Relaxed crystal structures

KLiZnO2 (C2/m), relaxed in HSE06+D3:
{"group": "C2/m", "cell": {"a": 15.015, "b": 3.386, "c": 6.879, "beta": 133.22}, "sites": [["K", "4i", -0.0081, 0, 0.2488], ["Li", "4i", 0.2404, 0, 0.8814], ["Zn", "4i", 0.2571, 0, 0.3668], ["O", "4i", 0.3382, 0, 0.7524], ["O", "4i", 0.3411, 0, 0.2527]]}

KLiBi2O6 (P-31m), relaxed in HSE06+D3:
{"group": "P-31m", "cell": {"a": 5.478, "c": 6.106}, "sites": [["K", "1b", 0, 0, 0.5], ["Li", "1a", 0, 0, 0], ["Bi", "2c", "1/3", "2/3", 0], ["O", "6k", 0.3464, 0, 0.177]]}

KLiNb2O6 (P4mm), relaxed in HSE06+D3:
{"group": "P4mm", "cell": {"a": 3.884, "c": 8.253}, "sites": [["K", "1a", 0, 0, 0.02], ["Li", "1a", 0, 0, 0.6042], ["Nb", "1b", 0.5, 0.5, 0.278], ["Nb", "1b", 0.5, 0.5, 0.758], ["O", "1b", 0.5, 0.5, 0.9758], ["O", "1b", 0.5, 0.5, 0.495], ["O", "2c", 0.5, 0, 0.2402], ["O", "2c", 0.5, 0, 0.7238]]}

KLiNb2O6 (R3), relaxed in HSE06+D3:
{"group": "R3", "cell": {"a": 5.472, "c": 13.857}, "sites": [["K", "3a", 0, 0, 0.275], ["Li", "3a", 0, 0, 0.8262], ["Nb", "3a", 0, 0, 0.0317], ["Nb", "3a", 0, 0, 0.5269], ["O", "9b", 0.4772, 0.0097, 0.2596], ["O", "9b", 0.5694, -0.0002, 0.7642]]}

KLiSb2O6 (R3), relaxed in HSE06+D3:
{"group": "R3", "cell": {"a": 5.396, "c": 13.523}, "sites": [["K", "3a", 0, 0, 0.275], ["Li", "3a", 0, 0, 0.8166], ["Sb", "3a", 0, 0, 0.026], ["Sb", "3a", 0, 0, 0.5225], ["O", "9b", 0.4611, 0.0124, 0.2668], ["O", "9b", 0.5958, 0.0009, 0.7721]]}

KLiBi2O6 (R3), relaxed in HSE06+D3:
{"group": "R3", "cell": {"a": 5.615, "c": 14.178}, "sites": [["K", "3a", 0, 0, 0.285], ["Li", "3a", 0, 0, 0.8319], ["Bi", "3a", 0, 0, 0.0357], ["Bi", "3a", 0, 0, 0.5299], ["O", "9b", 0.4509, 0.0218, 0.2701], ["O", "9b", 0.6194, 0.0042, 0.7779]]}

KLiBi2O6 (R3), relaxed in HSE06+D3:
{"group": "R3", "cell": {"a": 5.503, "c": 18.258}, "sites": [["K", "3a", 0, 0, 0.159], ["Li", "3a", 0, 0, 0.9413], ["Bi", "3a", 0, 0, 0.3479], ["Bi", "3a", 0, 0, 0.6737], ["O", "9b", 0.3808, 0.0066, 0.0724], ["O", "9b", 0.6427, -0.0066, 0.9473]]}

KLiNb2O6 (P4mm), relaxed in HSE06+D3:
{"group": "P4mm", "cell": {"a": 5.539, "c": 4.043}, "sites": [["K", "1a", 0, 0, 0.03], ["Li", "1b", 0.5, 0.5, 0.3523], ["Nb", "2c", 0.5, 0, 0.5536], ["O", "2c", 0.5, 0, 0.9974], ["O", "4d", 0.2545, 0.2545, 0.4912]]}

KLiAu2O4 (Pmmm), relaxed in HSE06+D3:
{"group": "Pmmm", "cell": {"a": 3.495, "b": 2.93, "c": 11.328}, "sites": [["K", "1d", 0.5, 0, 0.5], ["Li", "1a", 0, 0, 0], ["Au", "2q", 0, 0, 0.2423], ["O", "2r", 0, 0.5, 0.1236], ["O", "2r", 0, 0.5, 0.3602]]}
